Relaxed structures from a DFT study of Mo(CO)5 adsorbed on Mo(111)

They can include metastable forms and reference structures, such as a clean host or a free molecule. Learned potentials proposed many of the starting structures, and made any amorphous part.

A slab (C5Mo109O5), relaxed in rev-vdW-DF2 with the first 54 atoms held:
119
Lattice="13.3588 0 0 -6.6794 11.5691 0 0 0 27.5" pbc="T T F"
Mo 0 2.571 6
Mo 4.453 2.571 6
Mo 8.906 2.571 6
Mo -2.226 6.427 6
Mo 2.227 6.427 6
Mo 6.679 6.427 6
Mo -4.453 10.284 6
Mo 0 10.284 6
Mo 4.453 10.284 6
Mo 2.227 1.286 6.909
Mo 6.679 1.286 6.909
Mo 11.132 1.286 6.909
Mo 0 5.142 6.909
Mo 4.453 5.142 6.909
Mo 8.906 5.142 6.909
Mo -2.226 8.998 6.909
Mo 2.226 8.998 6.909
Mo 6.679 8.998 6.909
Mo 0 0 7.818
Mo 4.453 0 7.818
Mo 8.906 0 7.818
Mo -2.227 3.856 7.818
Mo 2.226 3.856 7.818
Mo 6.679 3.856 7.818
Mo -4.453 7.713 7.818
Mo 0 7.713 7.818
Mo 4.453 7.713 7.818
Mo 0 2.571 8.727
Mo 4.453 2.571 8.727
Mo 8.906 2.571 8.727
Mo -2.226 6.427 8.727
Mo 2.227 6.427 8.727
Mo 6.679 6.427 8.727
Mo -4.453 10.284 8.727
Mo 0 10.284 8.727
Mo 4.453 10.284 8.727
Mo 2.227 1.286 9.636
Mo 6.679 1.286 9.636
Mo 11.132 1.286 9.636
Mo 0 5.142 9.636
Mo 4.453 5.142 9.636
Mo 8.906 5.142 9.636
Mo -2.226 8.998 9.636
Mo 2.226 8.998 9.636
Mo 6.679 8.998 9.636
Mo 0 0 10.545
Mo 4.453 0 10.545
Mo 8.906 0 10.545
Mo -2.227 3.856 10.545
Mo 2.226 3.856 10.545
Mo 6.679 3.856 10.545
Mo -4.453 7.713 10.545
Mo 0 7.713 10.545
Mo 4.453 7.713 10.545
Mo -0.003 2.573 11.458
Mo 4.447 2.578 11.484
Mo 8.893 2.563 11.46
Mo -2.223 6.424 11.459
Mo 2.236 6.43 11.48
Mo 6.674 6.427 11.466
Mo -4.447 10.289 11.464
Mo 0.003 10.282 11.477
Mo 4.448 10.279 11.465
Mo -0.001 5.144 12.331
Mo 2.235 1.294 12.408
Mo 6.679 1.287 12.415
Mo 11.119 1.278 12.374
Mo 4.443 5.142 12.381
Mo 8.901 5.133 12.378
Mo -2.216 9.004 12.41
Mo 2.225 8.985 12.385
Mo 6.692 9.005 12.364
Mo 0.006 0.007 13.296
Mo 4.459 0.012 13.325
Mo 11.107 3.844 13.277
Mo 2.217 3.88 13.331
Mo 6.65 3.864 13.311
Mo -4.432 7.713 13.292
Mo 0.019 7.703 13.312
Mo 4.456 7.713 13.317
Mo 2.217 11.533 13.313
Mo 0.011 2.542 14.174
Mo 8.88 2.555 14.244
Mo -2.229 6.44 14.216
Mo 2.264 6.43 14.212
Mo 6.686 6.442 14.184
Mo -4.433 10.297 14.245
Mo -0.016 10.287 14.246
Mo 4.464 10.276 14.185
Mo 4.426 2.584 14.262
Mo 11.113 1.274 14.996
Mo -0.117 5.085 14.976
Mo 8.898 5.125 15.004
Mo -2.209 8.989 15.05
Mo 6.747 9.031 14.992
Mo 2.2 1.301 15.053
Mo 6.71 1.303 15.05
Mo 4.456 5.134 15.1
Mo 2.193 8.965 15.126
Mo -4.439 7.688 15.742
Mo 4.451 0.005 15.757
Mo 11.061 3.804 15.757
Mo 6.711 3.902 15.822
Mo 0.054 7.571 15.848
Mo 2.275 11.565 15.818
Mo 6.653 11.567 15.754
Mo 2.073 3.981 15.892
Mo 4.699 7.849 15.977
C 0.838 5.769 16.834
C 3.258 8.817 17.014
O 0.273 4.571 17.08
C 4.769 6.09 17.061
O 5.472 4.993 17.177
O 2.6 9.924 17.196
Mo 2.683 6.593 17.329
C 2.917 4.977 18.475
C 1.886 7.458 18.962
O 3.089 4.064 19.172
O 1.443 7.95 19.91

A slab (C5Mo109O5), relaxed in rev-vdW-DF2 with the first 54 atoms held:
119
Lattice="13.3588 0 0 -6.6794 11.5691 0 0 0 27.5" pbc="T T F"
Mo 0 2.571 6
Mo 4.453 2.571 6
Mo 8.906 2.571 6
Mo -2.226 6.427 6
Mo 2.227 6.427 6
Mo 6.679 6.427 6
Mo -4.453 10.284 6
Mo 0 10.284 6
Mo 4.453 10.284 6
Mo 2.227 1.286 6.909
Mo 6.679 1.286 6.909
Mo 11.132 1.286 6.909
Mo 0 5.142 6.909
Mo 4.453 5.142 6.909
Mo 8.906 5.142 6.909
Mo -2.226 8.998 6.909
Mo 2.226 8.998 6.909
Mo 6.679 8.998 6.909
Mo 0 0 7.818
Mo 4.453 0 7.818
Mo 8.906 0 7.818
Mo -2.227 3.856 7.818
Mo 2.226 3.856 7.818
Mo 6.679 3.856 7.818
Mo -4.453 7.713 7.818
Mo 0 7.713 7.818
Mo 4.453 7.713 7.818
Mo 0 2.571 8.727
Mo 4.453 2.571 8.727
Mo 8.906 2.571 8.727
Mo -2.226 6.427 8.727
Mo 2.227 6.427 8.727
Mo 6.679 6.427 8.727
Mo -4.453 10.284 8.727
Mo 0 10.284 8.727
Mo 4.453 10.284 8.727
Mo 2.227 1.286 9.636
Mo 6.679 1.286 9.636
Mo 11.132 1.286 9.636
Mo 0 5.142 9.636
Mo 4.453 5.142 9.636
Mo 8.906 5.142 9.636
Mo -2.226 8.998 9.636
Mo 2.226 8.998 9.636
Mo 6.679 8.998 9.636
Mo 0 0 10.545
Mo 4.453 0 10.545
Mo 8.906 0 10.545
Mo -2.227 3.856 10.545
Mo 2.226 3.856 10.545
Mo 6.679 3.856 10.545
Mo -4.453 7.713 10.545
Mo 0 7.713 10.545
Mo 4.453 7.713 10.545
Mo -0.002 2.57 11.462
Mo 4.458 2.573 11.464
Mo 8.896 2.568 11.466
Mo -2.228 6.422 11.469
Mo 2.231 6.429 11.463
Mo 6.679 6.428 11.467
Mo -4.458 10.286 11.467
Mo 0.001 10.286 11.491
Mo 4.444 10.277 11.466
Mo -2.226 8.998 12.329
Mo 2.23 1.294 12.397
Mo 6.672 1.29 12.384
Mo 11.125 1.281 12.397
Mo 0.01 5.14 12.397
Mo 4.457 5.143 12.391
Mo 8.905 5.144 12.386
Mo 2.228 8.986 12.385
Mo 6.682 8.994 12.387
Mo 4.459 0.005 13.266
Mo 13.344 0.005 13.303
Mo 11.129 3.84 13.304
Mo 2.235 3.86 13.304
Mo 6.676 3.855 13.307
Mo -4.437 7.724 13.267
Mo 0.007 7.716 13.266
Mo 4.449 7.71 13.308
Mo 2.206 11.557 13.325
Mo 0.004 2.571 14.237
Mo 8.909 2.566 14.214
Mo -2.224 6.404 14.186
Mo -4.472 10.295 14.188
Mo 0.007 10.284 14.248
Mo 4.454 10.285 14.217
Mo 4.458 2.543 14.265
Mo 2.205 6.443 14.264
Mo 6.728 6.452 14.265
Mo 2.181 1.311 15.034
Mo 11.098 1.266 15.037
Mo 0.001 5.086 15.032
Mo 4.465 5.148 15.006
Mo 8.91 5.147 15.014
Mo -2.253 8.983 14.956
Mo 6.686 8.996 15.014
Mo 6.7 1.359 15.096
Mo 2.301 8.975 15.096
Mo 13.324 0 15.752
Mo 11.116 3.827 15.755
Mo 2.266 3.876 15.759
Mo 6.671 3.946 15.774
Mo 4.531 7.663 15.774
Mo 2.225 11.566 15.836
Mo -0.056 7.646 15.904
Mo -4.398 7.744 15.877
Mo -2.308 11.554 15.904
C -1.868 7.42 16.739
C -3.416 10.106 16.741
C 0.854 9.247 17.02
C -0.468 11.539 17.019
O 7.266 0.763 17.097
O 2.068 9.765 17.097
O -2.859 7.077 17.411
O -4.208 9.418 17.411
Mo -1.018 9.693 17.498
C -0.459 10.007 19.414
O -0.047 10.237 20.472

A slab (C5Mo109O5), relaxed in rev-vdW-DF2 with the first 54 atoms held:
119
Lattice="13.3588 0 0 -6.6794 11.5691 0 0 0 27.5" pbc="T T F"
Mo 0 2.571 6
Mo 4.453 2.571 6
Mo 8.906 2.571 6
Mo -2.226 6.427 6
Mo 2.227 6.427 6
Mo 6.679 6.427 6
Mo -4.453 10.284 6
Mo 0 10.284 6
Mo 4.453 10.284 6
Mo 2.227 1.286 6.909
Mo 6.679 1.286 6.909
Mo 11.132 1.286 6.909
Mo 0 5.142 6.909
Mo 4.453 5.142 6.909
Mo 8.906 5.142 6.909
Mo -2.226 8.998 6.909
Mo 2.226 8.998 6.909
Mo 6.679 8.998 6.909
Mo 0 0 7.818
Mo 4.453 0 7.818
Mo 8.906 0 7.818
Mo -2.227 3.856 7.818
Mo 2.226 3.856 7.818
Mo 6.679 3.856 7.818
Mo -4.453 7.713 7.818
Mo 0 7.713 7.818
Mo 4.453 7.713 7.818
Mo 0 2.571 8.727
Mo 4.453 2.571 8.727
Mo 8.906 2.571 8.727
Mo -2.226 6.427 8.727
Mo 2.227 6.427 8.727
Mo 6.679 6.427 8.727
Mo -4.453 10.284 8.727
Mo 0 10.284 8.727
Mo 4.453 10.284 8.727
Mo 2.227 1.286 9.636
Mo 6.679 1.286 9.636
Mo 11.132 1.286 9.636
Mo 0 5.142 9.636
Mo 4.453 5.142 9.636
Mo 8.906 5.142 9.636
Mo -2.226 8.998 9.636
Mo 2.226 8.998 9.636
Mo 6.679 8.998 9.636
Mo 0 0 10.545
Mo 4.453 0 10.545
Mo 8.906 0 10.545
Mo -2.227 3.856 10.545
Mo 2.226 3.856 10.545
Mo 6.679 3.856 10.545
Mo -4.453 7.713 10.545
Mo 0 7.713 10.545
Mo 4.453 7.713 10.545
Mo 0.002 2.568 11.457
Mo 4.458 2.572 11.465
Mo 8.902 2.573 11.483
Mo -2.221 6.424 11.467
Mo 2.223 6.435 11.47
Mo 6.673 6.423 11.461
Mo -4.448 10.281 11.458
Mo -0.001 10.29 11.474
Mo 4.45 10.288 11.466
Mo 11.133 1.276 12.348
Mo 8.912 5.142 12.346
Mo 2.238 1.279 12.384
Mo 6.671 1.294 12.365
Mo -0.004 5.147 12.405
Mo 4.448 5.145 12.391
Mo -2.231 8.989 12.405
Mo 2.22 9.012 12.412
Mo 6.683 8.995 12.383
Mo 4.46 0 13.299
Mo 8.901 0.035 13.333
Mo 11.132 3.835 13.29
Mo 2.233 3.86 13.293
Mo 6.696 3.858 13.298
Mo 0.003 7.725 13.322
Mo 4.434 7.725 13.3
Mo 8.91 7.692 13.263
Mo -6.659 11.555 13.279
Mo 0.023 2.598 14.212
Mo 8.889 2.577 14.246
Mo -2.225 6.426 14.243
Mo 6.663 6.435 14.183
Mo 0.021 10.286 14.238
Mo 4.427 10.266 14.244
Mo 4.452 2.597 14.251
Mo 2.219 6.427 14.267
Mo -4.429 10.237 14.257
Mo 11.231 1.194 14.996
Mo 2.237 1.278 14.997
Mo 0.009 5.147 15.027
Mo 4.439 5.167 15.024
Mo 8.949 5.154 15.024
Mo -2.259 8.975 15.042
Mo 6.695 8.985 14.999
Mo 6.606 1.284 15.057
Mo 2.212 9.071 15.07
Mo 2.233 3.836 15.749
Mo 4.443 7.723 15.744
Mo -6.605 11.533 15.744
Mo -0.008 7.726 15.762
Mo -2.286 11.54 15.76
Mo 8.841 0.074 15.923
Mo 11.165 3.751 15.856
Mo 6.673 4.017 15.946
Mo 8.766 7.647 15.884
C 10.296 1.891 16.689
C 7.291 2.343 16.951
C 8.022 5.433 17.029
O 7.147 1.044 17.123
Mo 8.951 3.608 17.465
O 8.018 6.649 17.509
O 9.74 1.38 17.721
C 10.643 4.61 18.061
O -1.89 5.237 18.606
C 8.504 4.164 19.354
O 8.29 4.568 20.413

A slab (C5Mo109O5), relaxed in rev-vdW-DF2 with the first 54 atoms held:
119
Lattice="13.3588 0 0 -6.6794 11.5691 0 0 0 27.5" pbc="T T F"
Mo 0 2.571 6
Mo 4.453 2.571 6
Mo 8.906 2.571 6
Mo -2.226 6.427 6
Mo 2.227 6.427 6
Mo 6.679 6.427 6
Mo -4.453 10.284 6
Mo 0 10.284 6
Mo 4.453 10.284 6
Mo 2.227 1.286 6.909
Mo 6.679 1.286 6.909
Mo 11.132 1.286 6.909
Mo 0 5.142 6.909
Mo 4.453 5.142 6.909
Mo 8.906 5.142 6.909
Mo -2.226 8.998 6.909
Mo 2.226 8.998 6.909
Mo 6.679 8.998 6.909
Mo 0 0 7.818
Mo 4.453 0 7.818
Mo 8.906 0 7.818
Mo -2.227 3.856 7.818
Mo 2.226 3.856 7.818
Mo 6.679 3.856 7.818
Mo -4.453 7.713 7.818
Mo 0 7.713 7.818
Mo 4.453 7.713 7.818
Mo 0 2.571 8.727
Mo 4.453 2.571 8.727
Mo 8.906 2.571 8.727
Mo -2.226 6.427 8.727
Mo 2.227 6.427 8.727
Mo 6.679 6.427 8.727
Mo -4.453 10.284 8.727
Mo 0 10.284 8.727
Mo 4.453 10.284 8.727
Mo 2.227 1.286 9.636
Mo 6.679 1.286 9.636
Mo 11.132 1.286 9.636
Mo 0 5.142 9.636
Mo 4.453 5.142 9.636
Mo 8.906 5.142 9.636
Mo -2.226 8.998 9.636
Mo 2.226 8.998 9.636
Mo 6.679 8.998 9.636
Mo 0 0 10.545
Mo 4.453 0 10.545
Mo 8.906 0 10.545
Mo -2.227 3.856 10.545
Mo 2.226 3.856 10.545
Mo 6.679 3.856 10.545
Mo -4.453 7.713 10.545
Mo 0 7.713 10.545
Mo 4.453 7.713 10.545
Mo -0.013 2.581 11.47
Mo 4.436 2.57 11.463
Mo 8.911 2.58 11.472
Mo -2.224 6.424 11.479
Mo 2.221 6.419 11.464
Mo 6.684 6.423 11.466
Mo -4.451 10.277 11.47
Mo -0.004 10.294 11.453
Mo 4.466 10.284 11.462
Mo 2.213 1.277 12.389
Mo 6.67 1.291 12.383
Mo 11.146 1.286 12.412
Mo -0.008 5.146 12.398
Mo 4.453 5.139 12.393
Mo 8.899 5.139 12.35
Mo -2.216 8.991 12.363
Mo 2.257 9.003 12.376
Mo 6.69 8.983 12.399
Mo 8.917 0.013 13.294
Mo 6.647 3.838 13.28
Mo 2.18 3.86 13.292
Mo -4.422 7.71 13.329
Mo 4.472 7.696 13.298
Mo 0.01 7.757 13.261
Mo -6.67 11.56 13.305
Mo -2.229 11.564 13.289
Mo -2.229 3.878 13.365
Mo 8.935 2.542 14.187
Mo -2.247 6.45 14.215
Mo 2.264 6.397 14.241
Mo 6.71 6.426 14.239
Mo -4.453 10.23 14.22
Mo 0.034 10.309 14.187
Mo -0.031 2.565 14.272
Mo 4.411 2.587 14.255
Mo 4.466 10.27 14.263
Mo 2.268 1.248 15.003
Mo 6.664 1.283 15
Mo 4.442 5.112 15.029
Mo 8.761 5.075 14.969
Mo 2.3 9.024 14.985
Mo 11.107 1.233 15.066
Mo -0.01 5.327 15.061
Mo -2.187 9.047 15.055
Mo 6.715 8.974 15.052
Mo 4.492 7.679 15.746
Mo 6.696 11.512 15.747
Mo 4.403 0.014 15.813
Mo 8.903 0.02 15.763
Mo 6.609 3.784 15.761
Mo 0.223 7.815 15.789
Mo 2.097 3.748 15.853
Mo -2.133 3.95 15.989
Mo -4.373 7.612 16.059
C -0.133 3.45 16.32
C 9.682 5.759 16.84
O 9.344 4.47 16.996
Mo -1.883 6.827 17.105
C -2.949 8.71 17.081
O -2.528 9.945 17.169
O 0.685 3.226 17.31
C -0.517 7.918 18.113
C -1.433 5.383 18.473
O 0.152 8.526 18.86
O -1.209 4.648 19.338
